Relaxed crystal structures

Sr2OCl2 (Ibam), relaxed in r2SCAN+rVV10:
{"group": "Ibam", "cell": {"a": 6.929, "b": 11.419, "c": 6.181}, "sites": [["Sr", "8j", 0.1971, 0.0972, 0], ["O", "4a", 0, 0, 0.25], ["Cl", "8j", 0.1322, 0.3527, 0]]}
